Relaxed structures from a DFT study of an O vacancy holding one H in amorphous In-Zn oxide (In:Zn = 1:1)

They can include metastable forms and reference structures, such as a clean host or a free molecule. Learned potentials proposed many of the starting structures, and made any amorphous part.

A periodic cell (HIn36O89Zn36, charge +1), relaxed in r2SCAN:
162
Lattice="12.7732 0 0 0 12.7732 0 0 0 12.7732" pbc="T T T"
O 10.827 9.242 0.092
Zn 9.98 7.143 0.23
O 2.022 0.332 0.316
O 5.109 8.771 0.269
O 7.182 0.925 0.426
Zn 3.514 11.865 0.383
O 4.285 3.067 0.463
Zn 1.832 9.445 0.464
Zn 6.637 11.831 0.531
O 0.922 7.779 0.597
In 0.21 12.022 0.649
Zn 0.023 2.447 1.044
O 8.291 7.947 1.033
O 11.784 4.06 1.06
O 6.293 5.569 1.137
O 3.192 5.789 1.099
In 9.218 9.937 1.138
Zn 9.054 1.105 1.212
Zn 5.7 1.878 1.198
Zn 12.086 8.601 1.533
O 3.107 10.359 1.558
O 9.218 12.026 1.683
O 4.454 0.423 1.761
O 12.238 0.764 1.81
O 9.109 3.051 1.85
O 1.712 3.235 1.821
O 0.357 10.292 1.788
Zn 4.735 4.568 1.885
O 10.996 6.978 1.873
In 2.627 1.357 2.142
Zn 2.009 6.975 2.068
Zn 7.568 4.292 2.21
Zn 7.001 7.039 2.277
In 4.917 9.558 2.269
Zn 12.013 5.361 2.416
O 6.467 11.121 2.438
O 6.092 3.095 2.706
O 5.442 7.796 3.152
O 0.882 5.884 3.269
O 9.394 9.518 3.297
Zn 5.046 12.278 3.348
O 8.11 5.857 3.449
In 1.93 10.482 3.382
O 2.248 8.301 3.536
In 8.42 11.447 3.485
O 1.78 12.726 3.55
In 10.117 3.116 3.722
O 4.028 4.871 3.749
In 9.951 7.054 3.704
In 2.01 4.183 3.76
In 12.425 0.163 3.89
O 4.026 10.689 3.914
O 2.993 2.277 4.077
O 10.874 5.009 4.081
O 11.744 8.188 4.201
O 10.532 12.085 4.312
O 11.779 2.078 4.404
In 4.973 2.839 4.41
In 4.16 6.938 4.572
In 11.018 10.053 4.72
O 0.224 10.901 4.697
O 4.973 0.644 4.898
O 8.786 2.102 4.934
In 0.776 7.416 4.917
Zn 7.743 5.839 5.447
O 8.056 11.889 5.41
Zn 9.619 0.471 5.634
In 2.686 0.756 5.556
O 1.23 3.853 5.625
O 5.861 6.34 5.764
O 2.51 6.544 5.806
O 9.485 6.748 5.77
Zn 4.258 10.501 5.777
Zn 6.327 12.591 5.99
Zn 10.881 5.347 6.118
Zn 7.611 2.877 6.219
O 4.249 8.588 6.161
In 12.503 2.652 6.323
O 5.55 3.191 6.297
O 0.649 0.793 6.447
Zn 0.88 10.921 6.538
O 2.749 11.579 6.47
O 12.534 6.311 6.614
O 10.045 9.832 6.619
O 5.971 10.728 6.583
O 0.947 8.905 6.69
Zn 8.028 10.35 6.76
Zn 5.925 7.995 6.87
O 7.718 4.634 7.015
O 10.881 3.663 7.096
O 7.057 1.189 7.201
In 1.575 5.206 7.164
Zn 9.507 7.98 7.249
O 10.234 0.172 7.445
In 5.419 5 7.378
O 3.379 1.495 7.457
O 7.623 8.417 7.613
In 2.819 8.463 7.614
Zn 10.761 11.1 7.975
O 3.394 4.655 8.134
In 12.611 7.83 8.118
In 5.333 1.806 8.222
O 12.717 11.233 8.217
Zn 3.082 12.27 8.305
Zn 0.194 0.47 8.376
O 0.819 3.503 8.397
In 8.487 0.493 8.509
Zn 5.814 10.744 8.497
O 7.794 11.28 8.497
O 1.76 6.91 8.643
O 5.202 6.865 8.573
Zn 2.653 2.833 8.669
Zn 10.516 2.935 8.835
O 10.672 7.545 8.76
O 4.915 12.435 8.821
Zn 7.812 4.167 8.948
O 5.856 3.739 9.059
O 2.994 9.987 9.054
O 8.716 2.467 9.338
O 1.729 0.005 9.631
O 11.808 1.557 9.572
In 7.079 7.578 9.557
In 3.46 6.082 9.726
O 8.305 5.768 9.906
O 10.375 10.792 9.897
Zn 10.222 6.008 10.034
O 5.997 9.541 9.997
O 0.137 8.787 10.119
In 1.058 10.766 10.053
O 6.12 1.466 10.362
O 3.354 2.333 10.423
In 0.099 3.58 10.357
In 8.234 10.621 10.414
O 10.87 4.173 10.518
O 8.748 12.745 10.598
O 8.655 8.574 10.679
In 10.799 8.892 10.703
Zn 5.14 12.697 10.689
In 10.834 0.157 10.837
In 4.123 9.58 11.012
In 5.169 3.254 11.126
O 1.336 5.206 11.083
Zn 2.04 1.114 11.228
O 3.144 7.639 11.191
In 7.965 1.789 11.342
O 4.137 5.041 11.374
In 0.777 7.163 11.376
O 11.263 6.91 11.47
O 6.39 6.97 11.467
O 12.425 11.831 11.493
O 2.314 10.498 11.726
O 7.145 3.598 11.937
Zn 7.482 5.455 11.875
O 0.918 2.604 11.991
O 5.022 11.48 12.046
O 9.989 1.727 12.27
Zn 7.04 8.605 12.38
O 7.748 10.472 12.472
In 10.172 3.803 12.637
In 2.468 4.099 12.621
In 4.632 6.731 12.636
H 9.174 5.416 12.685

A periodic cell (HIn36O89Zn36, charge +1), relaxed in HSE06:
162
Lattice="12.7732 0 0 0 12.7732 0 0 0 12.7732" pbc="T T T"
O 10.802 9.253 0.081
Zn 9.982 7.176 0.245
O 2.026 0.356 0.322
O 5.08 8.771 0.282
O 7.163 0.933 0.41
O 4.314 3.107 0.416
Zn 3.52 11.893 0.416
Zn 1.829 9.476 0.485
Zn 6.639 11.83 0.532
O 0.928 7.802 0.576
In 0.23 12.048 0.631
Zn 0.066 2.474 1.031
O 11.791 4.057 1.03
O 8.275 7.968 1.025
O 6.349 5.552 1.138
O 3.216 5.818 1.077
In 9.204 9.946 1.131
Zn 9.019 1.116 1.214
Zn 5.68 1.885 1.192
Zn 12.085 8.621 1.484
O 3.107 10.384 1.574
O 9.158 12.026 1.688
O 4.422 0.459 1.79
O 12.275 0.779 1.797
O 1.75 3.245 1.835
O 0.345 10.328 1.766
O 9.127 3.042 1.883
Zn 4.769 4.571 1.857
O 10.999 6.997 1.891
Zn 1.993 6.976 2.054
In 2.589 1.353 2.184
Zn 7.585 4.283 2.244
Zn 7.007 7.039 2.283
In 4.892 9.543 2.281
Zn 12.004 5.353 2.394
O 6.433 11.103 2.434
O 6.103 3.076 2.711
O 0.879 5.865 3.232
O 5.417 7.784 3.156
O 9.386 9.538 3.279
Zn 5.009 12.256 3.346
In 1.904 10.489 3.38
O 8.122 5.875 3.471
O 2.148 8.346 3.493
In 8.391 11.424 3.482
O 1.756 12.721 3.568
In 10.12 3.09 3.746
O 4.061 4.838 3.715
In 9.977 7.008 3.73
In 2.04 4.215 3.787
In 12.396 0.14 3.855
O 4.002 10.66 3.923
O 2.981 2.272 4.106
O 10.879 4.978 4.076
O 11.706 8.168 4.275
O 10.514 12.07 4.294
O 11.762 2.033 4.414
In 4.968 2.805 4.392
In 4.206 6.876 4.583
In 10.989 10.046 4.716
O 0.191 10.902 4.69
O 4.96 0.62 4.898
In 0.776 7.414 4.887
O 8.791 2.1 4.952
O 8.029 11.865 5.394
Zn 7.763 5.839 5.478
Zn 9.598 0.443 5.626
In 2.688 0.748 5.576
O 1.214 3.841 5.619
O 2.486 6.42 5.625
O 5.874 6.334 5.782
O 9.508 6.721 5.793
Zn 4.25 10.458 5.777
Zn 6.309 12.568 6.004
Zn 10.919 5.335 6.127
Zn 7.596 2.854 6.231
O 4.196 8.538 6.213
In 12.51 2.633 6.301
O 5.558 3.181 6.26
O 0.674 0.808 6.486
Zn 0.86 10.932 6.527
O 2.742 11.566 6.475
O 12.573 6.304 6.611
O 10.033 9.837 6.616
O 5.949 10.702 6.604
O 0.947 8.9 6.688
Zn 8.011 10.34 6.777
Zn 5.896 7.97 6.919
O 7.711 4.614 7.029
O 10.924 3.648 7.099
In 1.607 5.208 7.127
O 7.039 1.167 7.217
Zn 9.508 7.984 7.253
O 10.201 0.16 7.445
In 5.45 4.965 7.368
O 3.397 1.495 7.453
O 7.618 8.406 7.624
In 2.785 8.579 7.669
Zn 10.758 11.102 7.979
O 3.417 4.678 8.1
In 12.629 7.806 8.105
In 5.33 1.782 8.242
O 12.718 11.235 8.224
Zn 3.076 12.269 8.315
Zn 0.207 0.473 8.398
O 0.855 3.548 8.428
In 8.478 0.494 8.515
Zn 5.82 10.75 8.526
O 7.79 11.28 8.519
O 5.269 6.817 8.587
O 1.816 6.933 8.584
Zn 2.674 2.851 8.653
Zn 10.538 2.926 8.841
O 10.702 7.538 8.75
O 4.909 12.431 8.832
O 5.852 3.711 9.04
Zn 7.809 4.164 8.976
O 2.979 10.054 9.09
O 8.732 2.46 9.331
O 11.815 1.555 9.585
In 7.096 7.572 9.576
O 1.725 0.004 9.651
In 3.503 6.11 9.679
O 8.306 5.771 9.925
O 10.385 10.777 9.901
O 5.965 9.52 10.011
Zn 10.218 6.011 10.052
O 0.15 8.778 10.102
In 1.036 10.784 10.071
O 6.143 1.46 10.354
O 3.425 2.277 10.373
In 0.126 3.635 10.363
In 8.267 10.626 10.416
O 10.897 4.176 10.521
O 8.772 12.749 10.592
O 8.663 8.584 10.661
In 10.804 8.882 10.685
Zn 5.113 12.731 10.695
In 10.835 0.183 10.839
In 4.115 9.612 11.034
In 5.175 3.266 11.101
O 1.325 5.244 11.118
O 3.163 7.659 11.142
Zn 2.063 1.142 11.222
In 7.963 1.786 11.333
O 4.124 5.05 11.331
In 0.78 7.186 11.375
O 11.261 6.931 11.475
O 6.385 6.98 11.481
O 12.402 11.847 11.501
O 2.293 10.5 11.729
O 7.145 3.597 11.878
Zn 7.454 5.458 11.932
O 0.972 2.65 11.971
O 5.002 11.504 12.052
O 9.968 1.739 12.269
Zn 7.014 8.626 12.381
O 7.749 10.481 12.454
In 10.182 3.796 12.627
In 2.49 4.133 12.632
In 4.606 6.753 12.586
H 9.191 5.382 12.703

A periodic cell (HIn36O89Zn36, charge -1), relaxed in r2SCAN:
162
Lattice="12.7732 0 0 0 12.7732 0 0 0 12.7732" pbc="T T T"
O 10.972 0.851 0.071
O 10.759 9.253 0.09
O 1.906 0.334 0.273
Zn 9.971 7.078 0.253
O 5.127 8.78 0.256
O 4.283 3.074 0.401
Zn 1.657 9.688 0.449
Zn 3.422 11.903 0.379
O 7.212 0.964 0.462
O 0.917 7.913 0.59
Zn 6.687 11.859 0.586
In 12.652 12.288 0.683
Zn 0.01 2.566 1.021
O 11.707 4.124 0.952
Zn 9.214 0.965 1.125
O 3.172 5.851 1.101
O 8.242 7.97 1.085
Zn 5.545 1.738 1.185
O 6.198 5.583 1.182
In 9.178 9.887 1.211
Zn 7.369 3.891 1.447
Zn 12.057 8.693 1.488
O 3.067 10.376 1.577
O 4.254 0.433 1.819
O 9.084 2.907 1.826
O 1.735 3.322 1.811
O 0.254 10.459 1.765
O 9.15 11.934 1.761
Zn 4.69 4.544 1.902
O 11.001 7.065 1.902
Zn 1.957 7.04 2.039
O 0.068 0.985 2.192
In 2.343 1.284 2.224
In 4.886 9.565 2.249
Zn 6.999 6.955 2.333
Zn 11.929 5.374 2.385
O 6.42 11.143 2.472
O 6.017 3.023 2.616
O 5.383 7.787 3.115
O 0.828 5.903 3.212
O 9.354 9.501 3.391
In 1.894 10.487 3.387
Zn 4.943 12.267 3.35
O 2.158 8.343 3.526
O 8.146 6.071 3.58
In 8.366 11.43 3.568
In 9.92 3.17 3.744
O 4.041 4.851 3.748
In 2.006 4.241 3.758
In 9.935 7.133 3.755
O 1.889 12.626 3.792
O 4.027 10.633 3.938
O 2.934 2.292 4.093
O 10.845 4.993 4.074
In 12.499 0.184 4.179
O 11.711 8.196 4.313
O 10.541 12.082 4.33
In 4.949 2.823 4.363
O 11.436 1.961 4.617
In 4.18 6.923 4.56
In 10.99 10.073 4.768
O 0.204 10.866 4.767
O 4.974 0.644 4.901
O 8.611 2.104 4.929
In 0.766 7.408 4.904
Zn 7.763 5.894 5.473
O 8.052 11.924 5.479
Zn 9.674 0.585 5.6
In 2.752 0.745 5.594
O 1.126 3.872 5.577
O 2.492 6.418 5.652
O 5.848 6.365 5.782
Zn 4.268 10.493 5.793
O 9.533 6.76 5.873
Zn 6.324 12.64 6.031
Zn 10.891 5.365 6.125
Zn 7.492 2.878 6.232
O 4.219 8.569 6.178
In 12.438 2.677 6.339
O 5.473 3.199 6.277
O 0.618 0.806 6.382
O 12.561 6.308 6.633
Zn 0.93 10.884 6.571
O 2.781 11.566 6.552
O 1.004 8.883 6.703
O 10.018 9.876 6.668
O 5.94 10.781 6.662
Zn 8.011 10.408 6.835
Zn 5.912 8.003 6.889
O 7.656 4.654 6.992
O 10.85 3.705 7.124
In 1.597 5.195 7.123
O 7.011 1.212 7.288
Zn 9.512 8.025 7.295
O 10.218 0.224 7.441
In 5.406 5.005 7.373
O 3.402 1.472 7.477
O 7.607 8.469 7.619
In 2.856 8.537 7.693
Zn 10.77 11.161 7.965
O 3.394 4.65 8.136
In 12.643 7.829 8.123
O 12.728 11.246 8.214
In 5.317 1.823 8.349
Zn 0.198 0.478 8.356
O 0.845 3.483 8.36
Zn 3.121 12.266 8.373
In 8.509 0.562 8.569
O 1.814 6.916 8.588
O 5.204 6.884 8.583
Zn 5.808 10.813 8.577
O 7.787 11.354 8.578
Zn 2.658 2.818 8.658
O 10.705 7.613 8.783
Zn 10.554 2.939 8.864
Zn 7.847 4.224 8.89
O 4.927 12.492 8.976
O 5.878 3.782 9.09
O 3.044 10.053 9.086
O 8.72 2.546 9.318
O 1.716 0.049 9.625
O 11.825 1.53 9.59
In 7.083 7.639 9.564
In 3.453 6.095 9.733
O 8.358 5.822 9.841
O 10.381 10.817 9.887
Zn 10.298 6.049 10.028
O 6.001 9.566 10.034
O 0.191 8.799 10.089
In 1.107 10.784 10.075
O 3.487 2.236 10.335
In 0.169 3.645 10.331
O 10.979 4.245 10.36
O 6.241 1.545 10.462
In 8.277 10.703 10.479
O 8.852 0.097 10.678
O 8.669 8.631 10.666
In 10.835 8.927 10.721
Zn 5.219 0.031 10.834
In 10.972 0.026 10.857
O 1.39 5.271 11.052
In 4.178 9.587 11.1
Zn 2.086 1.136 11.237
In 5.181 3.302 11.163
O 3.172 7.654 11.182
In 8.076 1.972 11.416
O 4.126 5.062 11.376
In 0.814 7.218 11.401
O 6.439 6.965 11.465
O 11.331 6.964 11.472
O 12.507 11.573 11.515
O 2.418 10.533 11.711
Zn 7.697 5.54 11.774
O 0.993 2.677 11.96
O 7.065 3.737 12.142
O 5.043 11.554 12.156
Zn 7.07 8.608 12.389
In 10.197 3.468 12.512
O 7.752 10.49 12.494
H 9.17 5.581 12.647
In 2.471 4.16 12.666
In 4.687 6.715 12.655

A periodic cell (HIn36O89Zn36, charge -1), relaxed in HSE06:
162
Lattice="12.7732 0 0 0 12.7732 0 0 0 12.7732" pbc="T T T"
O 10.961 0.79 0.078
O 10.748 9.268 0.081
O 1.915 0.347 0.256
Zn 9.971 7.094 0.268
O 5.101 8.766 0.274
O 4.286 3.09 0.373
Zn 3.421 11.906 0.381
O 7.202 0.967 0.455
Zn 1.661 9.701 0.458
O 0.923 7.923 0.566
Zn 6.692 11.853 0.597
In 12.671 12.295 0.655
Zn 0.039 2.581 1.013
O 11.689 4.104 0.959
Zn 9.212 0.95 1.135
O 3.178 5.859 1.086
O 8.234 7.99 1.078
Zn 5.526 1.74 1.176
O 6.204 5.587 1.182
In 9.175 9.891 1.199
Zn 7.369 3.858 1.442
Zn 12.061 8.702 1.45
O 3.061 10.393 1.588
O 0.246 10.483 1.743
O 4.235 0.445 1.827
O 1.759 3.318 1.809
O 9.072 11.918 1.772
O 9.085 2.882 1.859
Zn 4.697 4.55 1.898
O 11.003 7.084 1.921
Zn 1.936 7.031 2.03
O 0.085 0.975 2.162
In 2.33 1.277 2.226
Zn 6.989 6.966 2.334
In 4.849 9.545 2.262
Zn 11.909 5.374 2.384
O 6.377 11.113 2.477
O 5.999 3.017 2.612
O 5.344 7.778 3.13
O 0.823 5.884 3.204
Zn 4.894 12.246 3.348
O 9.354 9.519 3.38
In 1.863 10.499 3.379
O 2.051 8.379 3.485
O 8.139 6.148 3.613
In 8.301 11.379 3.558
In 9.957 3.14 3.747
O 4.032 4.836 3.744
In 2.006 4.236 3.754
In 9.947 7.128 3.779
O 1.872 12.629 3.796
O 3.991 10.609 3.946
In 12.487 0.19 4.148
O 2.924 2.28 4.094
O 10.82 4.988 4.068
In 4.93 2.802 4.349
O 10.54 12.103 4.325
O 11.677 8.202 4.372
O 11.548 2.02 4.537
In 4.209 6.876 4.589
In 10.969 10.093 4.764
O 0.178 10.883 4.758
O 4.96 0.629 4.893
In 0.75 7.415 4.887
O 8.671 2.106 4.961
Zn 7.778 5.911 5.502
O 8.017 11.898 5.455
Zn 9.611 0.516 5.612
In 2.745 0.741 5.598
O 1.172 3.879 5.59
O 2.478 6.431 5.603
O 5.851 6.354 5.807
Zn 4.263 10.472 5.797
O 9.552 6.747 5.901
Zn 6.301 12.635 6.045
Zn 10.909 5.357 6.134
Zn 7.502 2.862 6.233
O 5.505 3.204 6.226
O 4.207 8.552 6.221
In 12.471 2.688 6.301
O 0.629 0.827 6.397
O 2.772 11.568 6.548
O 12.588 6.305 6.633
Zn 0.911 10.899 6.561
O 0.978 8.889 6.705
O 10.006 9.891 6.662
O 5.924 10.782 6.68
Zn 5.895 7.976 6.938
Zn 7.995 10.404 6.857
O 7.666 4.639 6.999
O 10.902 3.686 7.121
In 1.627 5.217 7.11
O 7.001 1.2 7.302
Zn 9.518 8.039 7.298
O 10.172 0.201 7.448
In 5.438 4.968 7.368
O 3.431 1.481 7.463
O 7.607 8.465 7.633
In 2.814 8.588 7.69
Zn 10.769 11.161 7.976
O 3.422 4.681 8.11
In 12.653 7.812 8.12
O 12.727 11.252 8.215
Zn 0.21 0.48 8.364
In 5.321 1.797 8.379
O 0.881 3.526 8.386
Zn 3.126 12.268 8.369
In 8.495 0.564 8.589
Zn 2.687 2.841 8.635
O 5.276 6.834 8.602
O 1.846 6.931 8.573
Zn 5.809 10.809 8.599
O 7.78 11.354 8.606
O 10.727 7.611 8.78
Zn 10.58 2.923 8.866
Zn 7.855 4.22 8.899
O 4.926 12.487 8.991
O 5.881 3.751 9.077
O 3.024 10.07 9.086
O 8.735 2.541 9.319
O 1.726 0.047 9.623
O 11.819 1.506 9.59
In 7.103 7.638 9.581
In 3.507 6.124 9.701
O 8.36 5.818 9.859
O 10.391 10.811 9.902
Zn 10.3 6.049 10.045
O 5.971 9.538 10.04
O 0.2 8.794 10.079
In 1.109 10.792 10.073
O 3.517 2.231 10.309
In 0.192 3.702 10.333
O 11.003 4.246 10.352
O 6.254 1.545 10.472
In 8.307 10.706 10.486
O 8.681 8.642 10.648
O 8.861 0.1 10.678
In 10.841 8.919 10.712
Zn 5.229 0.034 10.844
In 10.974 0.027 10.86
O 1.382 5.298 11.09
In 4.173 9.584 11.11
Zn 2.089 1.158 11.218
In 5.184 3.307 11.152
O 3.194 7.653 11.158
O 4.127 5.068 11.346
In 8.082 1.974 11.421
In 0.831 7.238 11.389
O 6.442 6.978 11.475
O 11.332 6.98 11.477
O 12.52 11.586 11.496
O 2.419 10.518 11.703
Zn 7.682 5.538 11.785
O 1.013 2.709 11.94
O 7.056 3.731 12.137
O 5.041 11.557 12.164
Zn 7.043 8.626 12.399
In 10.189 3.466 12.515
O 7.754 10.493 12.48
In 4.688 6.708 12.64
In 2.486 4.175 12.66
H 9.181 5.565 12.663

A periodic cell (HIn36O89Zn36, charge +1), relaxed in r2SCAN:
162
Lattice="12.7732 0 0 0 12.7732 0 0 0 12.7732" pbc="T T T"
O 11.016 9.592 0.078
O 1.997 0.29 0.325
Zn 9.909 6.743 0.253
O 5.147 8.74 0.277
O 7.154 0.916 0.411
In 9.842 3.953 0.379
Zn 3.527 11.87 0.375
O 4.266 3.058 0.451
Zn 1.892 9.416 0.476
O 0.965 7.755 0.552
Zn 6.678 11.808 0.552
In 0.177 11.906 0.622
O 8.379 7.873 1.003
Zn 12.696 2.399 1.058
O 3.17 5.753 1.071
In 9.29 9.873 1.129
Zn 9.009 1.066 1.233
Zn 5.68 1.875 1.194
O 6.239 5.585 1.196
Zn 12.099 8.573 1.386
O 3.158 10.351 1.554
O 11.481 3.751 1.68
O 9.204 11.988 1.673
O 4.437 0.422 1.759
O 12.212 0.65 1.777
O 1.665 3.209 1.77
O 11.022 6.987 1.849
O 0.427 10.23 1.809
Zn 4.671 4.558 1.886
O 8.879 2.941 2.027
In 2.591 1.334 2.124
Zn 2.035 6.971 2.053
Zn 7.011 7.053 2.276
In 4.955 9.559 2.273
Zn 7.459 4.311 2.37
Zn 12.021 5.392 2.512
O 6.477 11.131 2.459
O 5.989 3.093 2.72
O 5.488 7.826 3.193
O 0.908 5.915 3.281
O 9.419 9.481 3.3
Zn 5.039 12.289 3.343
In 1.968 10.462 3.383
O 8.108 5.888 3.469
In 8.444 11.421 3.486
O 2.309 8.27 3.553
O 1.809 12.695 3.554
In 10.271 3.113 3.661
In 1.989 4.164 3.688
In 9.955 7.094 3.708
In 12.443 0.11 3.838
O 3.987 4.899 3.775
O 4.048 10.689 3.923
O 2.956 2.265 4.064
O 10.85 5.07 4.13
O 11.935 2.06 4.33
O 11.746 8.167 4.274
O 10.548 12.069 4.324
In 4.911 2.857 4.438
In 4.158 6.968 4.581
In 11.046 10.046 4.744
O 0.252 10.884 4.7
O 4.961 0.647 4.911
O 8.907 2.125 4.921
In 0.796 7.424 4.942
O 8.08 11.908 5.402
Zn 7.773 5.868 5.464
Zn 9.644 0.479 5.642
In 2.716 0.728 5.552
O 1.293 3.944 5.596
O 5.873 6.337 5.76
O 9.487 6.801 5.79
Zn 4.305 10.515 5.781
O 2.538 6.652 5.918
Zn 6.354 12.615 5.97
Zn 10.898 5.381 6.11
In 12.627 2.656 6.23
Zn 7.69 2.889 6.156
O 4.308 8.613 6.169
O 5.611 3.186 6.28
O 0.718 0.789 6.477
Zn 0.901 10.946 6.543
O 2.785 11.573 6.487
O 10.062 9.908 6.645
O 6.008 10.767 6.597
O 12.55 6.325 6.663
O 0.953 8.932 6.704
Zn 8.047 10.388 6.775
O 10.921 3.597 6.88
Zn 5.971 7.992 6.861
O 7.758 4.629 7.005
O 7.119 1.205 7.182
In 1.595 5.231 7.193
Zn 9.528 8.047 7.245
In 5.461 4.993 7.361
O 10.235 0.265 7.492
O 3.425 1.513 7.474
In 2.832 8.449 7.58
O 7.641 8.452 7.63
Zn 10.78 11.16 8.022
O 3.432 4.67 8.127
In 12.631 7.868 8.14
In 5.389 1.811 8.18
O 12.74 11.261 8.226
O 0.856 3.482 8.339
Zn 3.142 12.265 8.309
Zn 0.263 0.488 8.394
Zn 10.541 2.691 8.475
Zn 5.838 10.722 8.505
O 7.818 11.286 8.541
In 8.466 0.497 8.563
O 5.27 6.862 8.563
Zn 2.7 2.846 8.688
O 1.776 6.921 8.71
O 10.689 7.672 8.763
O 4.973 12.439 8.824
Zn 7.851 4.163 8.926
O 5.881 3.734 9.048
O 3.024 9.973 9.047
O 8.804 2.493 9.352
O 1.798 0.024 9.628
O 11.825 1.583 9.556
In 7.107 7.596 9.571
In 3.563 6.119 9.692
O 8.324 5.769 9.895
O 10.403 10.85 9.944
O 10.949 4.308 9.967
Zn 10.197 6.194 9.998
O 6.014 9.53 10.009
In 1.104 10.78 10.039
O 0.162 8.807 10.144
In 0.12 3.51 10.284
O 6.112 1.486 10.358
H 10.316 3.832 10.525
In 8.279 10.636 10.455
O 3.157 2.513 10.569
O 8.759 0.016 10.659
O 8.694 8.587 10.687
Zn 5.236 12.658 10.695
In 10.844 8.956 10.798
In 10.843 0.239 10.898
In 4.15 9.573 11.028
In 5.136 3.258 11.116
O 1.242 5.153 11.117
O 3.177 7.631 11.19
Zn 1.94 1.093 11.275
In 0.9 7.169 11.311
In 7.972 1.85 11.374
O 4.141 5.063 11.353
O 12.524 11.985 11.426
O 6.443 6.935 11.481
O 11.215 6.956 11.516
O 2.331 10.486 11.729
O 7.077 3.62 11.94
Zn 7.59 5.434 11.85
O 0.736 2.573 12.02
O 5.05 11.459 12.056
O 9.962 1.888 12.329
Zn 7.083 8.568 12.389
In 2.452 4.031 12.541
O 7.776 10.433 12.503
In 4.678 6.689 12.66

A periodic cell (HIn36O89Zn36, charge +1), relaxed in HSE06:
162
Lattice="12.7732 0 0 0 12.7732 0 0 0 12.7732" pbc="T T T"
O 10.973 9.573 0.075
O 2.01 0.305 0.321
Zn 9.876 6.788 0.282
O 5.132 8.727 0.285
O 7.135 0.922 0.392
O 4.28 3.087 0.415
In 9.829 3.952 0.404
Zn 3.541 11.89 0.404
O 0.98 7.769 0.517
Zn 1.881 9.45 0.504
Zn 6.686 11.803 0.56
In 0.206 11.937 0.615
O 3.178 5.769 1.039
O 8.343 7.911 1.016
Zn 12.717 2.429 1.056
In 9.271 9.885 1.129
Zn 8.968 1.073 1.236
Zn 5.66 1.885 1.187
O 6.226 5.592 1.211
Zn 12.095 8.565 1.324
O 3.16 10.371 1.567
O 11.473 3.746 1.679
O 9.145 11.988 1.684
O 4.412 0.452 1.784
O 12.253 0.664 1.774
O 1.693 3.202 1.787
O 0.419 10.256 1.783
Zn 4.665 4.561 1.883
O 11.011 6.998 1.873
O 8.881 2.942 2.049
Zn 2.015 6.96 2.035
In 2.557 1.319 2.158
Zn 6.996 7.06 2.287
In 4.934 9.544 2.276
Zn 7.449 4.319 2.373
Zn 12.006 5.391 2.51
O 6.45 11.109 2.458
O 5.983 3.089 2.721
O 5.451 7.822 3.206
O 0.906 5.897 3.264
O 9.413 9.491 3.294
Zn 5.005 12.265 3.343
In 1.948 10.46 3.382
O 8.11 5.905 3.472
O 2.242 8.292 3.521
In 8.422 11.393 3.489
O 1.789 12.685 3.566
In 10.27 3.102 3.672
In 1.996 4.165 3.701
In 9.963 7.075 3.729
In 12.428 0.095 3.82
O 3.98 4.882 3.766
O 4.025 10.662 3.93
O 2.943 2.25 4.092
O 10.844 5.05 4.133
O 11.91 2.025 4.345
O 11.721 8.155 4.327
O 10.548 12.051 4.303
In 4.902 2.821 4.42
In 4.166 6.939 4.595
In 11.032 10.041 4.742
O 0.236 10.879 4.699
O 4.954 0.625 4.909
O 8.923 2.12 4.93
In 0.79 7.425 4.922
O 8.073 11.894 5.389
Zn 7.779 5.868 5.47
Zn 9.649 0.457 5.628
In 2.721 0.724 5.583
O 1.273 3.942 5.589
O 5.871 6.327 5.757
O 2.517 6.627 5.842
O 9.495 6.785 5.799
Zn 4.305 10.492 5.784
Zn 6.353 12.604 5.976
Zn 10.923 5.378 6.113
In 12.625 2.649 6.216
Zn 7.679 2.858 6.15
O 5.619 3.161 6.242
O 4.28 8.593 6.218
O 0.74 0.819 6.508
Zn 0.894 10.942 6.541
O 2.78 11.568 6.492
O 10.06 9.907 6.636
O 6.003 10.76 6.606
O 12.577 6.319 6.669
O 0.942 8.923 6.718
Zn 8.042 10.387 6.792
O 10.956 3.599 6.9
Zn 5.958 7.964 6.883
O 7.745 4.605 6.99
O 7.115 1.185 7.199
In 1.619 5.238 7.165
Zn 9.531 8.051 7.243
In 5.486 4.952 7.329
O 10.234 0.234 7.48
O 3.446 1.512 7.482
In 2.803 8.513 7.607
O 7.639 8.453 7.625
Zn 10.789 11.145 8.029
O 3.457 4.69 8.081
In 12.643 7.838 8.144
In 5.395 1.78 8.193
O 12.75 11.267 8.233
Zn 3.135 12.23 8.332
Zn 0.271 0.493 8.412
O 0.886 3.532 8.362
Zn 10.558 2.74 8.516
Zn 5.854 10.726 8.521
In 8.493 0.498 8.552
O 5.342 6.809 8.555
O 7.82 11.296 8.568
Zn 2.719 2.868 8.667
O 1.829 6.934 8.694
O 10.708 7.65 8.749
O 4.965 12.431 8.838
Zn 7.839 4.152 8.916
O 5.868 3.703 9.023
O 2.986 10.011 9.061
O 8.804 2.487 9.34
O 11.842 1.608 9.569
In 3.64 6.122 9.642
In 7.114 7.608 9.573
O 1.793 0.018 9.651
O 8.312 5.767 9.87
O 10.429 10.802 9.941
O 10.97 4.307 9.991
Zn 10.181 6.19 9.998
O 5.957 9.497 9.997
O 0.174 8.777 10.146
In 1.073 10.789 10.053
In 0.157 3.563 10.289
O 6.114 1.482 10.362
O 3.174 2.526 10.549
In 8.348 10.654 10.455
O 8.813 0.033 10.641
H 10.371 3.86 10.6
O 8.675 8.604 10.665
Zn 5.241 12.657 10.7
In 10.844 8.923 10.798
In 10.862 0.317 10.928
In 4.14 9.592 11.04
In 5.138 3.265 11.098
O 3.228 7.632 11.14
O 1.235 5.187 11.162
Zn 1.958 1.124 11.27
O 4.151 5.076 11.318
In 1.056 7.215 11.277
In 7.968 1.846 11.358
O 12.486 11.991 11.444
O 6.459 6.935 11.482
O 11.113 6.958 11.534
O 2.309 10.462 11.72
Zn 7.601 5.421 11.806
O 7.075 3.613 11.899
O 0.76 2.611 12.013
O 5.036 11.463 12.063
O 9.946 1.894 12.334
Zn 7.073 8.591 12.37
In 2.472 4.052 12.537
O 7.786 10.453 12.477
In 4.705 6.678 12.646
